Relaxed structures: RhSi2

One point defect at a time was put into RhSi2: Si vacancy (4-fold site); Rh vacancy; Si interstitial. The perfect cell has 48 atoms. Its lattice was held, and the atoms relaxed.

RhSi2 (Cmce), relaxed in r2SCAN:
{"group": "Cmce", "cell": {"a": 11.122, "b": 5.579, "c": 5.584}, "sites": [["Rh", "8d", 0.1206, 0, 0], ["Si", "8e", 0.25, 0.2466, 0.25], ["Si", "8f", 0, 0.1504, 0.35]]}

RhSi2 (Cmce), relaxed in PBEsol:
{"group": "Cmce", "cell": {"a": 11.082, "b": 5.566, "c": 5.574}, "sites": [["Rh", "8d", 0.1203, 0, 0], ["Si", "8e", 0.25, 0.2483, 0.25], ["Si", "8f", 0, 0.1507, 0.3495]]}

RhSi2 (Cmce), relaxed in r2SCAN+D3(BJ):
{"group": "Cmce", "cell": {"a": 11.076, "b": 5.552, "c": 5.558}, "sites": [["Rh", "8d", 0.1206, 0, 0], ["Si", "8e", 0.25, 0.2467, 0.25], ["Si", "8f", 0, 0.1503, 0.3501]]}

A neutral Si vacancy (4-fold site) in RhSi2 (Cmce), 48-atom cell, relaxed in r2SCAN:
47
Lattice="0 5.5791 5.584 0 -5.5791 5.584 11.1221 0 0" pbc="T T T"
Si 8.342 1.364 1.396
Si 5.488 -1.926 1.958
Si 11.064 0.83 1.975
Rh 1.349 -2.788 2.804
Rh 6.88 -0.034 2.796
Rh 4.154 0.076 2.757
Rh 9.775 2.794 2.826
Si 5.503 -3.615 3.641
Si 11.089 -0.844 3.639
Si 5.583 1.953 3.607
Si 8.362 -4.174 4.181
Si 2.785 -1.359 4.191
Si 8.382 -1.374 4.177
Si 2.751 1.422 4.218
Si 8.321 1.405 4.195
Si 5.408 -0.874 4.693
Si 0.058 1.964 4.735
Si 11.1 -3.626 4.769
Rh 6.908 -2.785 5.55
Rh 1.407 -5.503 5.619
Rh 4.188 -2.802 5.631
Rh 1.316 -0.01 5.587
Rh 9.776 0.028 5.616
Rh 4.212 2.791 5.572
Rh 6.878 2.763 5.604
Rh 9.803 5.545 5.58
Si 5.619 -4.749 6.401
Si 11.09 -1.962 6.433
Si 5.497 0.806 6.382
Si 0.073 3.653 6.418
Si 2.781 -1.376 6.98
Si 8.342 -1.416 6.98
Si 2.781 1.368 6.98
Si 8.342 1.393 6.98
Si 8.342 4.145 6.98
Si 2.781 4.154 6.98
Si 5.593 -1.962 7.527
Si 0.064 0.806 7.578
Rh 1.373 -2.802 8.329
Rh 6.907 0.028 8.344
Rh 4.245 -0.01 8.373
Rh 9.805 2.763 8.356
Si 0.153 -0.874 9.267
Si 2.81 1.422 9.742
Si 2.776 -1.359 9.769
Si 8.301 -1.374 9.783
Si 5.594 -0.844 10.321

A neutral Si vacancy (4-fold site) in RhSi2 (Cmce), 48-atom cell, relaxed in PBEsol:
47
Lattice="0 5.5662 5.5743 0 -5.5662 5.5743 11.0824 0 0" pbc="T T T"
Si 8.312 1.376 1.394
Si 5.468 -1.92 1.952
Si 11.036 0.828 1.97
Rh 4.138 0.082 2.744
Rh 1.346 -2.78 2.798
Rh 6.847 -0.029 2.792
Rh 9.756 2.79 2.819
Si 5.482 -3.61 3.639
Si 11.052 -0.845 3.637
Si 5.569 1.949 3.609
Si 2.782 -1.368 4.182
Si 8.348 -1.38 4.173
Si 2.747 1.407 4.204
Si 8.297 1.395 4.186
Si 5.392 -0.875 4.685
Si 0.059 1.956 4.722
Si 11.055 -3.617 4.752
Rh 6.867 -2.776 5.542
Rh 1.403 -5.484 5.617
Rh 4.161 -2.809 5.632
Rh 1.317 -0.01 5.575
Rh 9.751 0.03 5.608
Rh 4.195 2.787 5.563
Rh 6.849 2.756 5.599
Rh 9.776 5.537 5.569
Si 5.587 -4.739 6.392
Si 11.047 -1.954 6.421
Si 5.477 0.806 6.374
Si 0.073 3.647 6.409
Si 2.771 -1.368 6.968
Si 8.312 -1.404 6.968
Si 2.771 1.377 6.968
Si 8.312 1.397 6.968
Si 2.771 4.162 6.968
Si 8.312 4.151 6.968
Si 5.576 -1.954 7.515
Si 0.065 0.806 7.561
Rh 1.38 -2.809 8.303
Rh 6.873 0.03 8.328
Rh 9.775 2.756 8.337
Rh 4.224 -0.01 8.361
Si 0.149 -0.875 9.251
Si 2.794 1.407 9.732
Si 8.326 1.395 9.749
Si 2.759 -1.368 9.753
Si 8.275 -1.38 9.763
Si 5.572 -0.845 10.299

A neutral Si vacancy (4-fold site) in RhSi2 (Cmce), 48-atom cell, relaxed in r2SCAN+D3(BJ):
47
Lattice="0 5.5515 5.5576 0 -5.5515 5.5576 11.0765 0 0" pbc="T T T"
Si 8.307 1.36 1.389
Si 5.455 -1.914 1.948
Si 11.01 0.823 1.969
Rh 4.133 0.092 2.727
Rh 1.351 -2.771 2.797
Rh 6.852 -0.039 2.787
Rh 9.732 2.788 2.82
Si 5.473 -3.596 3.625
Si 11.039 -0.841 3.625
Si 5.568 1.945 3.59
Si 8.329 -4.153 4.157
Si 2.785 -1.352 4.173
Si 8.362 -1.367 4.155
Si 2.737 1.411 4.194
Si 8.285 1.399 4.18
Si 11.047 -3.607 4.746
Si 5.373 -0.873 4.667
Si 0.065 1.956 4.711
Rh 6.883 -2.764 5.517
Rh 4.187 2.781 5.539
Rh 9.762 5.513 5.549
Rh 1.405 -5.46 5.61
Rh 4.168 -2.805 5.62
Rh 1.314 -0.015 5.559
Rh 9.74 0.036 5.594
Rh 6.842 2.745 5.586
Si 5.458 0.798 6.348
Si 5.605 -4.729 6.367
Si 11.035 -1.951 6.403
Si 0.083 3.638 6.388
Si 2.769 -1.373 6.947
Si 8.307 -1.401 6.947
Si 2.769 1.361 6.947
Si 8.307 1.39 6.947
Si 2.769 4.138 6.947
Si 8.307 4.123 6.947
Si 5.58 -1.951 7.491
Si 0.081 0.798 7.546
Rh 1.371 -2.805 8.274
Rh 4.224 -0.015 8.335
Rh 6.874 0.036 8.3
Rh 9.773 2.745 8.308
Si 0.165 -0.873 9.227
Si 2.753 -1.352 9.721
Si 8.253 -1.367 9.739
Si 2.801 1.411 9.7
Si 5.576 -0.841 10.269

A neutral Rh vacancy in RhSi2 (Cmce), 48-atom cell, relaxed in r2SCAN:
47
Lattice="0 5.5791 5.584 0 -5.5791 5.584 11.1221 0 0" pbc="T T T"
Rh 9.957 0 0
Si 5.654 0.835 0.835
Si 2.653 1.29 1.346
Si 8.363 1.361 1.382
Si 0.016 0.858 1.919
Rh 4.201 -0.006 2.736
Rh 1.348 -2.79 2.792
Rh 9.783 -2.79 2.792
Rh 6.903 -0.006 2.812
Rh 1.325 2.79 2.792
Rh 9.763 2.79 2.792
Si 5.556 -3.627 3.633
Si 0.035 -0.833 3.62
Si 5.51 1.947 3.626
Si 8.363 -4.17 4.198
Si 2.81 -1.376 4.193
Si 8.362 -1.377 4.187
Si 2.803 1.418 4.181
Si 8.355 1.408 4.191
Si 2.666 -4.216 4.271
Si 0.008 -3.658 4.724
Si 5.487 -0.852 4.737
Si 5.654 4.744 4.749
Si 0.031 1.957 4.752
Rh 4.2 -2.849 5.597
Rh 6.901 -2.766 5.581
Rh 1.367 0 5.584
Rh 9.807 0 5.584
Rh 4.2 2.849 5.572
Rh 6.901 2.766 5.587
Si 0.031 -1.957 6.416
Si 5.487 0.852 6.431
Si 0.008 3.658 6.444
Si 2.666 4.216 6.897
Si 2.803 -1.418 6.987
Si 8.355 -1.408 6.977
Si 2.81 1.376 6.975
Si 8.362 1.377 6.981
Si 8.363 4.17 6.97
Si 5.51 -1.947 7.542
Si 0.035 0.833 7.548
Si 5.556 3.627 7.535
Rh 4.201 0.006 8.432
Rh 6.903 0.006 8.356
Si 0.016 -0.858 9.249
Si 8.363 -1.361 9.786
Si 2.653 -1.29 9.822

A neutral Rh vacancy in RhSi2 (Cmce), 48-atom cell, relaxed in PBEsol:
47
Lattice="0 5.5662 5.5743 0 -5.5662 5.5743 11.0824 0 0" pbc="T T T"
Rh 9.915 0 0
Si 5.628 0.833 0.835
Si 2.638 1.299 1.337
Si 8.333 1.368 1.381
Si 0.026 0.852 1.91
Rh 4.182 -0.004 2.727
Rh 1.345 -2.783 2.787
Rh 9.755 -2.783 2.787
Rh 6.871 -0.005 2.807
Rh 1.325 2.783 2.787
Rh 9.737 2.783 2.787
Si 5.536 -3.621 3.63
Si 0.034 -0.834 3.619
Si 5.498 1.941 3.623
Si 8.332 -4.171 4.191
Si 2.801 -1.386 4.182
Si 8.33 -1.384 4.18
Si 2.795 1.405 4.174
Si 8.324 1.396 4.182
Si 2.643 -4.227 4.266
Si 0.027 -3.66 4.719
Si 5.467 -0.852 4.726
Si 0.032 1.951 4.742
Si 5.628 4.733 4.739
Rh 4.181 -2.847 5.586
Rh 6.87 -2.76 5.573
Rh 1.363 0 5.574
Rh 9.776 0 5.574
Rh 4.181 2.847 5.563
Rh 6.87 2.76 5.576
Si 0.032 -1.951 6.407
Si 5.467 0.852 6.423
Si 0.027 3.66 6.43
Si 2.643 4.227 6.882
Si 2.795 -1.405 6.975
Si 8.324 -1.396 6.967
Si 2.801 1.386 6.966
Si 8.33 1.384 6.969
Si 8.332 4.171 6.958
Si 5.498 -1.941 7.525
Si 0.034 0.834 7.53
Si 5.536 3.621 7.519
Rh 6.871 0.005 8.342
Rh 4.182 0.004 8.422
Si 0.026 -0.852 9.239
Si 8.333 -1.368 9.768
Si 2.638 -1.299 9.811

A neutral Rh vacancy in RhSi2 (Cmce), 48-atom cell, relaxed in r2SCAN+D3(BJ):
47
Lattice="0 5.5515 5.5576 0 -5.5515 5.5576 11.0765 0 0" pbc="T T T"
Rh 9.906 0 0
Si 5.64 0.829 0.83
Si 2.625 1.277 1.331
Si 8.326 1.358 1.377
Si 0.028 0.847 1.903
Rh 4.181 -0.007 2.712
Rh 1.347 -2.776 2.779
Rh 9.746 -2.776 2.779
Rh 6.872 -0.003 2.805
Rh 1.324 2.776 2.779
Rh 9.727 2.776 2.779
Si 5.542 -3.609 3.616
Si 0.039 -0.828 3.601
Si 5.483 1.938 3.609
Si 8.326 -4.15 4.176
Si 2.801 -1.374 4.171
Si 8.332 -1.371 4.168
Si 2.795 1.411 4.159
Si 8.326 1.399 4.172
Si 2.635 -4.209 4.261
Si 0.018 -3.645 4.707
Si 5.453 -0.848 4.714
Si 0.033 1.949 4.73
Si 5.64 4.722 4.727
Rh 4.178 2.847 5.545
Rh 4.178 -2.847 5.57
Rh 6.869 -2.745 5.555
Rh 1.369 0 5.558
Rh 9.774 0 5.558
Rh 6.869 2.745 5.56
Si 0.033 -1.949 6.385
Si 5.453 0.848 6.401
Si 0.018 3.645 6.408
Si 8.326 -1.399 6.943
Si 2.801 1.374 6.944
Si 8.332 1.371 6.947
Si 8.326 4.15 6.939
Si 2.635 4.209 6.855
Si 2.795 -1.411 6.956
Si 5.483 -1.938 7.507
Si 0.039 0.828 7.514
Si 5.542 3.609 7.499
Rh 6.872 0.003 8.31
Rh 4.181 0.007 8.403
Si 0.028 -0.847 9.212
Si 8.326 -1.358 9.738
Si 2.625 -1.277 9.784

A neutral Si interstitial in RhSi2 (Cmce), 48-atom cell, relaxed in r2SCAN:
49
Lattice="0 5.5791 5.584 0 -5.5791 5.584 11.1221 0 0" pbc="T T T"
Rh 9.784 0.026 0.042
Si 8.34 -1.278 1.438
Si 8.369 1.416 1.445
Si 6.014 -1.933 1.963
Si 0.073 0.852 1.978
Rh 3.83 -2.317 2.74
Rh 9.692 -2.703 2.794
Si 4.224 0.039 2.797
Rh 6.661 0.203 2.822
Rh 9.867 2.775 2.784
Si 5.894 -3.554 3.626
Si 11.087 -0.817 3.628
Si 5.615 2.195 3.668
Si 2.734 -4.167 4.215
Si 8.395 -4.142 4.226
Si 8.29 -1.267 4.175
Si 2.787 1.433 4.236
Si 8.366 1.481 4.165
Si 2.478 -1.477 4.405
Si 0.018 1.979 4.723
Si 11.025 -3.575 4.764
Si 5.77 -0.782 4.881
Rh 4.241 -2.657 5.537
Rh 6.965 2.924 5.512
Rh 1.335 -5.518 5.564
Rh 6.969 -2.745 5.648
Rh 1.318 0.035 5.617
Rh 9.77 0.048 5.556
Rh 4.222 2.777 5.575
Si 5.561 -4.602 6.347
Si 11.094 -1.922 6.431
Si 5.667 0.941 6.435
Si 11.031 3.618 6.402
Si 2.428 3.98 6.658
Si 2.818 -4.13 6.883
Si 8.435 -1.387 7.006
Si 2.839 -1.317 7.024
Si 2.735 1.351 6.969
Si 8.349 1.419 6.952
Si 5.522 -1.827 7.503
Si 11.003 0.833 7.564
Rh 1.455 -2.758 8.365
Rh 6.963 0.008 8.382
Rh 4.267 0.178 8.388
Rh 1.219 2.699 8.391
Si 11.096 -0.835 9.224
Si 2.84 -1.292 9.715
Si 8.452 -1.336 9.719
Si 5.491 -0.769 10.358

A neutral Si interstitial in RhSi2 (Cmce), 48-atom cell, relaxed in PBEsol:
49
Lattice="0 5.5662 5.5743 0 -5.5662 5.5743 11.0824 0 0" pbc="T T T"
Si 8.325 -1.263 1.425
Si 8.34 1.43 1.434
Si 5.998 -1.93 1.949
Si 0.068 0.864 1.965
Rh 9.662 -2.696 2.794
Rh 3.835 -2.383 2.762
Si 4.214 0.004 2.797
Rh 6.648 0.199 2.808
Si 5.876 -3.557 3.632
Si 11.035 -0.805 3.613
Si 5.579 2.177 3.664
Si 2.716 -4.175 4.209
Si 8.362 -4.139 4.214
Si 8.254 -1.276 4.168
Si 2.79 1.427 4.227
Si 8.341 1.467 4.153
Si 2.453 -1.491 4.401
Si 0.013 1.982 4.714
Si 11.005 -3.562 4.752
Si 5.72 -0.78 4.859
Rh 4.211 -2.662 5.537
Rh 9.739 0.047 5.544
Rh 6.941 2.906 5.5
Rh 1.325 -5.509 5.558
Rh 9.755 -5.526 5.606
Rh 6.929 -2.731 5.64
Rh 1.31 0.051 5.595
Rh 4.214 2.784 5.583
Si 5.544 -4.596 6.338
Si 11.078 -1.909 6.423
Si 5.64 0.936 6.423
Si 10.985 3.62 6.395
Si 2.452 4.013 6.681
Si 2.802 -4.122 6.886
Si 2.718 1.358 6.948
Si 8.317 1.425 6.941
Si 8.402 -1.369 6.989
Si 2.817 -1.303 7.014
Si 5.485 -1.826 7.494
Si 10.963 0.84 7.541
Rh 9.833 -2.786 8.346
Rh 1.445 -2.75 8.36
Rh 6.928 -0.001 8.364
Rh 4.247 0.18 8.37
Rh 1.216 2.71 8.359
Si 11.07 -0.827 9.205
Si 2.836 -1.302 9.706
Si 8.421 -1.34 9.706
Si 5.488 -0.768 10.334

A neutral Si interstitial in RhSi2 (Cmce), 48-atom cell, relaxed in r2SCAN+D3(BJ):
49
Lattice="0 5.5515 5.5576 0 -5.5515 5.5576 11.0765 0 0" pbc="T T T"
Rh 9.744 0.028 0.043
Si 8.306 -1.271 1.429
Si 8.335 1.41 1.439
Si 5.991 -1.927 1.952
Si 0.075 0.848 1.97
Rh 3.819 -2.333 2.728
Rh 9.649 -2.693 2.78
Si 4.207 0.026 2.784
Rh 6.633 0.201 2.806
Rh 9.829 2.762 2.77
Si 5.877 -3.54 3.612
Si 11.04 -0.814 3.611
Si 5.581 2.182 3.646
Si 8.331 1.471 4.142
Si 2.717 -4.143 4.199
Si 8.36 -4.124 4.208
Si 8.253 -1.262 4.155
Si 2.78 1.42 4.213
Si 2.477 -1.451 4.375
Si 10.98 -3.554 4.742
Si 0.021 1.971 4.702
Si 5.743 -0.775 4.858
Rh 1.328 -5.489 5.538
Rh 4.223 -2.641 5.51
Rh 9.728 0.049 5.527
Rh 4.205 2.764 5.549
Rh 6.937 2.909 5.481
Rh 6.94 -2.731 5.625
Rh 1.308 0.038 5.593
Si 5.532 -4.581 6.318
Si 11.054 -1.911 6.401
Si 5.647 0.938 6.407
Si 10.984 3.602 6.373
Si 2.423 3.969 6.632
Si 2.811 -4.114 6.855
Si 2.718 1.347 6.934
Si 8.311 1.412 6.917
Si 8.405 -1.379 6.972
Si 2.826 -1.308 6.991
Si 5.491 -1.815 7.468
Si 10.956 0.831 7.529
Rh 1.452 -2.747 8.327
Rh 6.935 0 8.344
Rh 4.249 0.184 8.347
Rh 1.211 2.694 8.35
Si 11.056 -0.83 9.181
Si 2.83 -1.283 9.67
Si 8.422 -1.332 9.674
Si 5.465 -0.765 10.308
